Relaxed structures from a DFT study of these cases:
- an In vacancy with added 2 H near the interface of amorphous Al2O3 on amorphous In3GaZn2O8
- an In vacancy near the interface of amorphous Al2O3 on amorphous In3GaZn2O8

They can include metastable forms and reference structures, such as a clean host or a free molecule. Learned potentials proposed many of the starting structures, and made any amorphous part.

A periodic cell (Al52Ga10H2In29O158Zn20, charge +2, net moment 1 μB), relaxed in HSE06:
271
Lattice="11 0 0 0 11 0 0 0 26.1985" pbc="T T T"
O 0.332 10.108 0.211
In 8.299 3.534 0.302
O 7.506 9.466 0.254
In 2.563 3.8 0.616
O 5.559 7.15 0.618
Zn 6.861 0.214 0.818
Zn 3.555 0.405 0.774
O 9.242 5.194 1.03
Ga 5.733 5.269 1.05
O 5.953 3.223 1.149
In 3.495 7.496 1.103
In 9.368 9.155 1.068
O 1.341 7.755 1.171
O 3.853 5.25 1.427
In 0.09 6.073 1.393
Zn 0.048 2.54 1.561
O 9.182 2.315 1.706
O 3.259 9.727 1.747
O 3.277 2.108 1.935
Zn 1.321 9.739 1.944
O 1.033 4.066 2.299
O 9.412 7.557 2.414
O 5.81 0.204 2.464
O 0.847 0.886 2.525
O 8.813 10.578 2.548
Zn 8.438 5.789 2.684
In 5.318 2.21 2.797
O 6.503 5.669 2.791
O 3.919 7.325 3.18
Ga 10.307 0.203 3.394
Zn 4.047 5.224 3.41
Ga 2.292 1.622 3.469
Zn 8.836 2.81 3.502
O 0.535 6.596 3.647
O 0.198 9.536 3.627
In 4.233 9.532 3.576
O 7.131 2.07 3.969
O 9.398 4.575 4.046
Ga 10.162 7.819 4.101
In 7.224 10.778 4.106
O 4.671 3.58 4.242
O 6.108 9.011 4.176
O 3.44 0.41 4.303
In 0.603 4.531 4.329
Zn 2.292 7.187 4.289
In 6.344 6.977 4.519
O 10.029 1.553 4.57
O 1.73 2.65 4.91
O 2.617 5.349 4.854
O 8.469 7.205 4.997
O 2.865 8.803 5.242
Zn 1.103 9.598 5.38
In 6.284 2.995 5.632
O 8.723 10.25 5.596
O 6.789 5.099 5.825
O 6.263 0.559 5.93
O 10.75 8.21 5.915
Zn 4.263 0.579 6.025
In 8.907 5.113 6.04
In 3.131 3.91 6.156
O 5.109 7.138 6.225
O 0.038 4.957 6.329
In 9.178 1.109 6.399
Zn 1.127 1.686 6.556
O 4.512 2.426 6.643
O 8.079 2.989 6.767
In 8.758 8.472 6.765
O 1.122 10.749 6.9
Zn 0.312 6.69 7.063
In 3.791 8.375 7.116
Zn 5.776 5.754 7.355
O 10.532 2.106 7.554
O 9.222 6.536 7.658
O 4.323 10.399 7.688
O 2.12 2.909 7.771
O 1.721 7.862 7.915
In 6.445 10.873 7.877
O 4.187 4.762 8.024
O 7.149 8.918 8.014
Ga 0.919 9.562 8.256
O 8.408 0.518 8.356
In 4.064 2.648 8.685
In 8.047 2.57 8.818
O 10.195 9.3 8.924
O 6.048 1.798 8.961
In 0.39 3.163 9.077
O 4.277 8.074 9.23
Zn 8.524 5.727 9.265
O 6.421 5.983 9.251
O 9.34 3.984 9.645
In 6.458 8.091 9.777
Zn 2.244 7.634 9.906
O 1.876 9.793 9.856
In 3.994 10.195 9.877
O 3.333 1.224 10.046
In 4.48 5.484 9.995
In 9.368 0.054 10.152
O 10.844 1.472 10.348
O 1.822 3.843 10.428
Ga 10.132 8.148 10.417
O 8.493 7.295 10.48
Zn 1.496 0.582 10.618
O 0.477 6.981 10.642
O 5.977 10.03 10.599
O 4.624 3.494 10.683
O 8.044 1.659 10.867
Zn 6.03 1.931 10.947
O 3.085 6.382 11.138
Ga 3.033 2.806 11.477
O 9.943 9.613 11.602
In 1.347 5.418 11.842
In 9.293 2.91 11.896
O 6.171 7.217 11.902
Zn 8.191 6.393 12.206
O 3.596 10.165 12.219
O 2.118 1.398 12.307
H 3.209 0.07 12.354
O 10.872 4.02 12.413
O 8.019 4.558 12.516
O 5.349 1.407 12.634
Zn 5.617 10.452 12.614
O 5.821 8.087 12.805
O 2.984 4.027 12.997
O 10.067 1.437 13.357
O 8.646 7.788 13.441
Ga 10.006 9.078 13.384
Ga 0.892 1.317 13.675
H 2.472 3.597 13.712
O 0.64 8.261 13.746
In 2.6 9.067 13.683
Zn 4.143 5.404 13.95
O 0.943 5.609 14.009
Ga 5.792 2.316 14.14
O 5.703 4.167 14.102
O 3.59 7.279 14.073
Al 10.988 4.161 14.159
Al 7.575 4.302 14.218
O 7.646 2.499 14.39
O 6.276 10.251 14.484
O 1.442 10.781 14.465
O 1.064 2.858 14.696
In 7.109 8.348 14.69
O 9.447 4.513 14.926
O 9.49 9.989 14.894
Al 0.735 7 15.004
In 9.074 1.14 15.21
O 7.341 5.765 15.34
O 3.09 9.251 15.718
O 5.202 1.569 15.765
O 10.173 7.22 15.85
Al 3.668 7.529 15.948
O 4.091 5.696 16.03
Al 9.015 5.885 15.994
O 5.643 7.612 16.007
Al 6.063 0.006 16.098
O 1.926 6.789 16.24
Al 1.845 10.428 16.209
Al 9.78 8.947 16.34
O 2.97 3.442 16.405
Al 5.815 5.78 16.445
Al 1.27 2.608 16.54
O 10.388 2.057 16.609
O 8.081 8.504 16.646
O 7.703 0.42 16.671
Al 2.431 5.112 16.723
O 2.025 1.046 16.827
Al 4.534 2.815 16.924
O 0.332 9.635 16.922
O 0.61 4.274 17.035
O 5.809 4.08 17.184
O 5.492 9.835 17.316
Al 9.817 3.506 17.465
O 8.898 5.06 17.524
Al 6.544 8.257 17.517
O 8.08 2.797 17.868
O 3.873 7.723 17.893
O 6.658 6.35 17.981
Al 7.295 4.358 18.147
O 2.61 10.205 18.197
Al 7.88 1.129 18.304
Al 4.119 9.387 18.345
O 4.237 1.918 18.392
O 2.533 5.27 18.475
Al 2.546 1.063 18.673
O 1.417 2.515 18.743
Al 0.856 9.57 18.665
Al 2.716 6.929 18.965
Al 1.107 4.331 19.103
O 6.474 0.533 19.19
O 10.211 3.44 19.243
O 1.329 7.954 19.169
O 9.335 0.795 19.286
O 6.805 8.517 19.254
O 10.157 9.047 19.251
O 0.801 0.16 19.547
Al 10.891 1.785 19.531
O 0.024 5.703 19.484
Al 7.212 6.778 19.698
Al 5.065 1.495 19.939
O 7.507 4.699 19.89
Al 10.667 7.403 19.919
Al 9.428 5.011 20.021
O 8.919 6.781 20.04
O 4.533 9.355 20.14
Al 6.373 9.966 20.323
Al 9.473 10.3 20.25
O 3.354 0.851 20.373
O 3.445 6.759 20.552
O 5.872 2.826 20.93
O 1.852 4.268 20.882
O 5.932 6.376 20.875
O 7.973 10.184 21.083
O 0.446 1.871 21.258
Al 6.097 4.628 21.322
Al 4.821 7.751 21.303
Al 0.944 0.16 21.45
O 5.553 0.355 21.41
Al 3.779 10.464 21.488
Al 2.936 5.473 21.631
O 0.149 7.412 21.628
O 2.069 9.81 21.557
O 9.777 4.641 21.717
O 10.405 10.378 21.724
O 6.164 8.775 21.962
Al 1.372 3.068 22.078
O 4.35 4.556 22.212
Al 6.428 1.702 22.264
Al 1.692 8.137 22.396
Al 0.127 5.755 22.561
O 3.62 8.273 22.579
O 8.111 2.181 22.697
Al 7.559 9.524 22.664
O 7.15 4.791 22.827
O 1.908 6.299 22.789
Al 8.723 3.914 22.93
O 2.754 2.376 22.99
O 0.677 4.048 23.307
O 3.947 10.895 23.308
O 0.971 0.396 23.439
Al 10.46 9.992 23.431
Al 4.112 3.378 23.514
O 8.986 8.882 23.481
O 7.024 0.008 23.628
O 5.555 2.357 23.685
Al 2.608 0.838 23.878
O 10.039 5.953 23.927
O 0.736 8.789 23.872
O 5.014 6.437 24.074
Al 8.354 1.262 24.237
Al 6.55 5.739 24.226
Al 4.114 7.882 24.209
Al 5.366 10.774 24.364
Al 9.28 7.387 24.457
O 9.784 0.289 24.566
O 9.296 3.465 24.57
O 7.563 7.092 24.829
O 5.35 9.073 24.818
Al 0.009 3.979 24.91
O 3.993 3.398 25.293
Al 0.469 0.665 25.353
O 2.8 8.043 25.36
O 2.292 0.685 25.56
Al 5.662 2.59 25.598
O 6.58 4.601 25.581
Al 1 8.434 25.638
O 7.421 1.776 25.659
O 5.15 0.755 25.837
O 0.374 2.401 25.812
Al 6.526 8.18 25.801
O 10.237 7.823 25.866
O 1.016 4.98 25.98

A periodic cell (Al52Ga10H2In29O158Zn20, charge +1), relaxed in HSE06:
271
Lattice="11 0 0 0 11 0 0 0 26.1985" pbc="T T T"
O 7.522 9.48 0.246
O 0.321 10.067 0.208
In 8.253 3.542 0.381
O 5.534 7.18 0.625
In 2.571 3.773 0.662
Zn 6.932 0.244 0.828
Zn 3.588 0.371 0.784
O 9.223 5.192 1.046
Ga 5.728 5.296 1.063
In 3.467 7.488 1.111
O 1.313 7.723 1.15
In 9.373 9.117 1.062
O 5.971 3.22 1.16
O 3.853 5.242 1.433
In 0.086 6.03 1.412
Zn 0.049 2.45 1.619
O 9.176 2.292 1.724
O 3.256 9.702 1.763
O 3.284 2.069 1.944
Zn 1.318 9.722 1.955
O 1.03 4.011 2.292
O 5.852 0.192 2.447
O 9.436 7.524 2.396
O 8.827 10.547 2.542
O 0.855 0.82 2.575
Zn 8.443 5.77 2.729
In 5.335 2.181 2.811
O 6.503 5.676 2.789
O 3.89 7.295 3.176
Zn 4.073 5.21 3.432
Ga 10.295 0.123 3.467
Ga 2.323 1.565 3.496
Zn 8.842 2.754 3.539
O 0.541 6.536 3.625
O 0.21 9.471 3.63
In 4.213 9.476 3.61
O 7.132 2.022 4.009
O 9.405 4.53 4.05
Ga 10.174 7.769 4.097
In 7.215 10.741 4.141
O 4.707 3.564 4.233
O 6.101 8.975 4.184
O 3.524 0.397 4.313
In 0.618 4.475 4.332
Zn 2.286 7.138 4.319
O 10.038 1.518 4.595
In 6.361 6.944 4.566
O 1.745 2.609 4.911
O 2.623 5.298 4.851
O 8.487 7.158 4.971
O 2.857 8.766 5.239
Zn 1.095 9.541 5.402
O 8.806 10.194 5.521
In 6.287 2.973 5.665
O 6.805 5.084 5.84
O 10.767 8.133 5.901
O 6.342 0.501 6.034
Zn 4.328 0.534 6.071
In 8.931 5.041 6.063
In 3.123 3.897 6.206
O 5.03 7.044 6.191
O 0.074 4.908 6.319
In 9.142 1.049 6.416
Zn 1.108 1.652 6.552
O 4.516 2.408 6.644
O 8.097 2.98 6.767
In 8.793 8.426 6.76
O 1.069 10.717 6.888
Zn 0.331 6.634 7.091
In 3.794 8.335 7.138
Zn 5.767 5.73 7.375
O 10.511 2.088 7.541
O 9.27 6.466 7.648
O 4.27 10.346 7.677
O 2.124 2.849 7.774
O 1.723 7.833 7.907
O 7.138 8.773 7.917
In 6.415 10.763 8.029
O 4.181 4.737 8.061
Ga 0.923 9.535 8.258
O 8.403 0.473 8.356
In 4.076 2.635 8.711
In 8.043 2.539 8.819
O 10.189 9.259 8.895
O 6.059 1.84 8.962
In 0.404 3.069 9.096
O 6.461 5.921 9.241
O 4.281 7.987 9.229
Zn 8.55 5.684 9.266
O 9.346 3.931 9.674
In 6.495 8.055 9.786
Zn 2.299 7.607 9.925
O 1.855 9.75 9.853
In 3.979 10.13 9.954
In 9.381 0.029 10.146
O 3.359 1.206 10.073
In 4.548 5.473 10.063
O 6.071 10.133 10.165
O 10.896 1.384 10.329
O 1.819 3.805 10.418
O 8.544 7.258 10.44
Ga 10.161 8.114 10.393
O 0.515 6.965 10.62
Zn 1.554 0.5 10.707
O 4.631 3.468 10.729
O 8.064 1.622 10.868
Zn 6.021 1.774 10.934
O 3.094 6.324 11.166
Ga 3.035 2.763 11.469
O 9.948 9.579 11.586
In 1.339 5.382 11.796
O 6.178 7.258 11.815
In 9.245 2.952 11.877
O 3.688 9.836 12.064
Zn 8.025 6.45 12.169
O 2.059 1.443 12.321
O 10.856 4.016 12.412
O 8.008 4.584 12.543
O 5.407 1.317 12.663
O 5.883 8.223 12.846
Zn 5.38 10.362 12.829
O 2.957 4.001 13.015
O 10.027 1.475 13.356
Ga 9.981 9.057 13.358
H 4.474 7.634 13.471
O 8.71 7.709 13.489
In 2.492 9.31 13.57
Ga 0.845 1.394 13.651
H 2.42 3.568 13.71
O 0.657 8.318 13.737
Zn 4.135 5.257 13.978
O 0.928 5.651 13.975
O 3.691 7.282 13.97
Ga 5.83 2.262 14.144
O 5.71 4.114 14.124
Al 10.967 4.208 14.146
Al 7.573 4.306 14.234
O 7.662 2.509 14.438
O 1.366 10.87 14.502
In 7.113 8.385 14.618
O 6.275 10.293 14.589
O 1.043 2.914 14.704
O 9.475 9.991 14.868
O 9.449 4.539 14.966
Al 0.725 7.041 14.965
In 9.087 1.141 15.213
O 7.322 5.768 15.351
O 3.063 9.273 15.608
O 5.225 1.59 15.807
O 10.201 7.246 15.866
Al 3.686 7.583 15.935
O 4.093 5.732 15.989
Al 8.999 5.943 15.99
O 5.631 7.652 15.992
O 1.967 6.826 16.149
Al 6.088 0.042 16.172
Al 1.844 10.463 16.207
Al 9.776 8.969 16.32
O 2.98 3.479 16.393
Al 5.812 5.819 16.439
Al 1.273 2.641 16.527
O 10.399 2.082 16.617
O 8.086 8.493 16.624
O 7.745 0.427 16.713
Al 2.429 5.149 16.7
O 2.042 1.084 16.83
Al 4.54 2.85 16.928
O 0.326 9.67 16.916
O 0.626 4.314 17.03
O 5.794 4.128 17.199
Al 9.816 3.552 17.428
O 5.487 9.855 17.351
O 8.898 5.113 17.532
Al 6.553 8.285 17.501
O 8.08 2.843 17.853
O 3.845 7.758 17.874
O 6.644 6.393 17.978
Al 7.291 4.4 18.139
O 2.614 10.228 18.163
Al 7.9 1.181 18.318
O 4.243 1.967 18.407
Al 4.116 9.408 18.366
O 2.531 5.314 18.454
Al 2.556 1.103 18.668
O 1.432 2.554 18.747
Al 0.851 9.607 18.654
Al 2.709 6.961 18.971
Al 1.101 4.367 19.08
O 6.482 0.581 19.181
O 10.224 3.478 19.207
O 1.329 7.995 19.166
O 6.804 8.549 19.248
O 10.156 9.088 19.249
O 9.348 0.843 19.302
O 0.028 5.75 19.449
O 0.816 0.194 19.537
Al 10.904 1.826 19.522
Al 7.205 6.809 19.698
O 7.502 4.74 19.881
Al 10.66 7.439 19.908
Al 5.079 1.542 19.955
Al 9.43 5.043 19.972
O 8.916 6.814 20.027
O 4.526 9.376 20.146
Al 9.474 10.339 20.249
Al 6.373 10.003 20.311
O 3.356 0.882 20.368
O 3.431 6.786 20.56
O 1.833 4.308 20.892
O 5.926 6.405 20.88
O 5.888 2.854 20.959
O 7.972 10.222 21.072
O 0.454 1.895 21.253
Al 6.113 4.652 21.338
Al 4.817 7.779 21.316
Al 0.954 0.185 21.449
O 5.558 0.39 21.393
Al 3.789 10.507 21.482
O 9.82 4.645 21.646
Al 2.924 5.501 21.648
O 0.138 7.439 21.62
O 2.08 9.833 21.551
O 10.411 10.404 21.718
O 6.156 8.817 21.963
Al 1.353 3.101 22.086
O 4.341 4.586 22.225
Al 6.478 1.712 22.305
Al 1.683 8.161 22.394
Al 0.087 5.769 22.531
O 3.604 8.273 22.59
O 8.138 2.306 22.701
Al 7.54 9.599 22.664
O 7.156 4.864 22.843
O 1.863 6.306 22.801
O 2.736 2.416 23.013
Al 8.794 4.104 22.988
O 0.618 4.049 23.331
O 3.961 10.929 23.294
O 0.988 0.414 23.43
Al 10.436 10.013 23.423
Al 4.112 3.404 23.528
O 8.959 8.917 23.47
O 7.011 0.1 23.578
O 5.556 2.393 23.697
O 9.792 5.905 23.768
Al 2.62 0.856 23.88
O 0.719 8.808 23.86
O 4.978 6.454 24.092
Al 6.52 5.774 24.246
Al 4.105 7.915 24.223
Al 8.494 1.491 24.261
Al 9.214 7.396 24.415
Al 5.386 10.818 24.354
O 9.803 0.328 24.558
O 9.32 3.375 24.608
O 7.518 7.133 24.841
O 5.344 9.112 24.815
Al 0.057 3.83 24.962
O 3.984 3.397 25.311
Al 0.5 0.601 25.36
O 2.782 8.053 25.36
O 2.319 0.612 25.555
Al 5.659 2.59 25.607
O 6.573 4.635 25.599
Al 0.981 8.412 25.626
O 7.433 1.805 25.662
O 5.162 0.772 25.839
O 10.224 7.781 25.8
Al 6.502 8.22 25.82
O 0.42 2.316 25.862
O 0.993 4.925 25.981

A periodic cell (Al52Ga10H2In29O158Zn20, net moment 1 μB), relaxed in HSE06:
271
Lattice="11 0 0 0 11 0 0 0 26.1985" pbc="T T T"
O 7.529 9.47 0.238
O 0.32 10.058 0.201
In 8.236 3.533 0.394
O 5.524 7.186 0.604
In 2.577 3.764 0.662
Zn 6.929 0.229 0.818
Zn 3.582 0.352 0.77
O 9.221 5.183 1.037
O 5.98 3.198 1.138
Ga 5.733 5.306 1.052
In 3.458 7.48 1.102
O 1.303 7.708 1.132
In 9.373 9.097 1.077
O 3.861 5.234 1.419
In 0.089 6.007 1.42
Zn 0.054 2.423 1.617
O 9.18 2.279 1.713
O 3.257 9.688 1.756
O 3.287 2.046 1.921
Zn 1.319 9.719 1.953
O 1.035 3.993 2.277
O 5.857 0.149 2.44
O 9.449 7.503 2.405
O 0.861 0.808 2.579
O 8.843 10.519 2.564
Zn 8.446 5.749 2.738
In 5.35 2.145 2.786
O 6.505 5.684 2.768
O 3.9 7.282 3.158
Zn 4.123 5.194 3.429
Ga 10.309 0.102 3.5
Ga 2.342 1.552 3.491
Zn 8.867 2.738 3.544
O 0.559 6.513 3.612
O 0.236 9.457 3.628
In 4.237 9.46 3.602
O 7.154 1.989 3.966
O 9.421 4.521 4.044
Ga 10.192 7.747 4.11
O 4.73 3.527 4.187
O 6.115 8.955 4.216
In 7.237 10.726 4.17
O 3.537 0.379 4.308
In 0.634 4.451 4.327
Zn 2.302 7.114 4.306
O 10.033 1.502 4.608
In 6.397 6.926 4.618
O 2.659 5.28 4.841
O 1.765 2.598 4.897
O 8.517 7.157 4.999
O 2.905 8.722 5.234
Zn 1.15 9.514 5.398
In 6.31 2.93 5.631
O 8.819 10.206 5.573
O 6.825 5.044 5.737
O 10.811 8.129 5.884
O 6.356 0.535 6.025
Zn 4.337 0.544 6.076
In 8.943 5.034 6.077
In 3.104 3.914 6.242
O 0.099 4.898 6.298
O 5.098 6.964 6.28
In 9.142 1.081 6.474
Zn 1.155 1.619 6.543
O 4.524 2.446 6.638
O 8.116 2.992 6.762
In 8.853 8.445 6.819
O 1.15 10.688 6.881
Zn 0.367 6.622 7.086
In 3.829 8.292 7.144
Zn 5.791 5.537 7.376
O 10.583 2.061 7.507
O 9.371 6.487 7.641
O 4.32 10.309 7.621
O 2.126 2.853 7.769
O 1.734 7.818 7.905
O 7.138 8.757 7.927
In 6.431 10.775 8.041
O 4.139 4.758 8.147
Ga 0.909 9.522 8.251
O 8.358 0.585 8.392
In 4.032 2.578 8.729
O 6.995 4.888 8.8
O 10.148 9.255 8.826
In 7.85 2.772 8.864
O 5.985 1.767 8.97
In 0.388 3.054 9.102
O 4.287 8.007 9.219
Zn 8.764 5.672 9.291
O 9.478 3.887 9.733
In 6.447 8.065 9.786
O 3.299 1.062 9.931
Zn 2.174 7.644 9.948
O 1.797 9.686 9.874
In 3.969 10.087 9.926
In 9.309 0.123 10.166
In 4.292 5.366 10.186
O 6.09 10.098 10.201
O 10.905 1.366 10.339
O 1.803 3.883 10.386
O 8.456 7.28 10.409
Ga 10.077 8.147 10.363
O 6.176 6.123 10.542
O 0.381 6.935 10.606
Zn 1.566 0.501 10.659
O 4.54 3.343 10.735
O 7.998 1.723 10.871
Zn 5.951 1.766 10.947
O 2.989 6.5 11.256
Ga 2.923 2.897 11.592
O 9.847 9.595 11.556
In 9.228 2.989 11.891
In 1.29 5.407 11.872
O 3.76 9.775 12.035
Zn 7.757 6.425 12.085
O 2.096 1.424 12.295
O 10.842 3.995 12.487
O 7.976 4.593 12.646
O 6.15 8.098 12.599
O 5.486 1.199 12.683
H 5.234 7.794 12.68
Zn 5.486 10.252 12.74
O 2.858 4.208 12.869
O 10.044 1.417 13.309
H 3.409 6.879 13.268
Ga 9.931 9.009 13.319
O 8.679 7.639 13.451
Ga 0.864 1.442 13.61
In 2.505 9.407 13.557
O 0.636 8.374 13.739
O 0.843 5.69 14.042
O 3.535 7.545 13.955
Ga 5.946 2.06 14.184
Al 10.97 4.206 14.216
O 5.706 3.89 14.277
Al 7.55 4.225 14.307
Zn 3.863 4.421 14.38
O 7.746 2.427 14.468
O 1.383 10.925 14.506
In 7.069 8.313 14.563
O 6.308 10.246 14.582
O 0.948 2.864 14.776
O 9.457 9.955 14.846
Al 0.713 7.106 14.98
O 9.46 4.462 15.126
In 9.18 1.081 15.205
O 7.298 5.711 15.376
O 3.055 9.308 15.656
O 5.269 1.499 15.866
O 4.039 5.731 15.902
O 10.182 7.253 15.883
Al 3.633 7.585 15.865
Al 8.974 5.956 16.018
O 5.598 7.621 15.954
O 1.926 6.849 16.198
Al 1.832 10.478 16.201
Al 6.145 10.96 16.185
O 3.031 3.486 16.289
Al 9.739 8.966 16.311
Al 5.756 5.802 16.404
Al 1.242 2.607 16.541
O 8.055 8.437 16.601
O 7.799 0.372 16.721
O 10.397 2.031 16.708
Al 2.378 5.155 16.692
O 2.069 1.087 16.846
Al 4.561 2.796 16.924
O 0.299 9.69 16.906
O 0.655 4.305 17.024
O 5.742 4.128 17.209
Al 9.775 3.566 17.366
O 5.494 9.808 17.355
Al 6.525 8.239 17.484
O 8.884 5.146 17.586
O 8.042 2.858 17.808
O 3.844 7.727 17.856
O 6.6 6.371 17.966
Al 7.255 4.418 18.127
O 2.6 10.223 18.192
Al 7.896 1.19 18.293
Al 4.095 9.381 18.333
O 4.218 1.976 18.422
O 2.537 5.29 18.444
Al 0.838 9.605 18.639
Al 2.546 1.092 18.681
O 1.431 2.554 18.737
Al 2.693 6.948 18.945
Al 1.089 4.36 19.066
O 1.314 7.989 19.147
O 6.469 0.587 19.154
O 10.209 3.483 19.163
O 6.794 8.526 19.234
O 10.143 9.089 19.239
O 9.321 0.859 19.309
O 0.029 5.751 19.437
O 0.791 0.197 19.52
Al 10.881 1.832 19.483
Al 7.188 6.796 19.689
O 7.474 4.735 19.874
Al 9.418 5.039 19.923
Al 10.646 7.438 19.89
Al 5.071 1.537 19.953
O 8.903 6.808 20.007
O 4.513 9.366 20.125
Al 9.461 10.346 20.234
Al 6.36 9.992 20.278
O 3.336 0.884 20.379
O 3.411 6.781 20.543
O 1.818 4.304 20.882
O 5.907 6.396 20.872
O 5.882 2.841 20.962
O 7.956 10.21 21.047
O 0.437 1.9 21.226
Al 6.105 4.642 21.327
Al 4.801 7.774 21.294
Al 0.94 0.189 21.426
O 5.549 0.376 21.37
O 2.061 9.828 21.533
Al 3.776 10.493 21.465
O 9.806 4.646 21.611
Al 2.911 5.497 21.633
O 0.121 7.441 21.605
O 10.396 10.41 21.705
O 6.141 8.805 21.947
Al 1.335 3.097 22.072
O 4.327 4.578 22.212
Al 6.48 1.69 22.302
Al 1.667 8.158 22.378
Al 0.068 5.766 22.501
O 3.59 8.27 22.575
Al 7.523 9.595 22.64
O 8.136 2.309 22.691
O 7.145 4.861 22.835
O 1.844 6.302 22.783
O 2.72 2.418 23.006
Al 8.793 4.121 22.972
O 0.592 4.043 23.316
O 3.95 10.924 23.275
O 0.979 0.415 23.408
Al 10.423 10.013 23.406
O 6.988 0.095 23.545
Al 4.106 3.396 23.516
O 8.945 8.919 23.451
O 5.548 2.382 23.686
O 9.765 5.903 23.735
O 0.705 8.807 23.847
Al 2.61 0.852 23.86
O 4.963 6.446 24.078
Al 6.508 5.773 24.235
Al 4.096 7.911 24.209
Al 8.523 1.53 24.258
Al 5.376 10.813 24.334
Al 9.201 7.398 24.397
O 9.801 0.329 24.545
O 9.315 3.37 24.597
O 7.506 7.136 24.821
O 5.338 9.109 24.799
Al 0.056 3.815 24.956
Al 0.498 0.587 25.35
O 3.981 3.385 25.299
O 2.773 8.051 25.345
O 2.316 0.596 25.535
O 7.434 1.797 25.645
Al 5.655 2.573 25.594
O 6.572 4.644 25.595
Al 0.969 8.405 25.615
O 5.16 0.758 25.827
O 10.209 7.781 25.782
Al 6.498 8.223 25.807
O 0.416 2.3 25.851
O 0.994 4.911 25.971
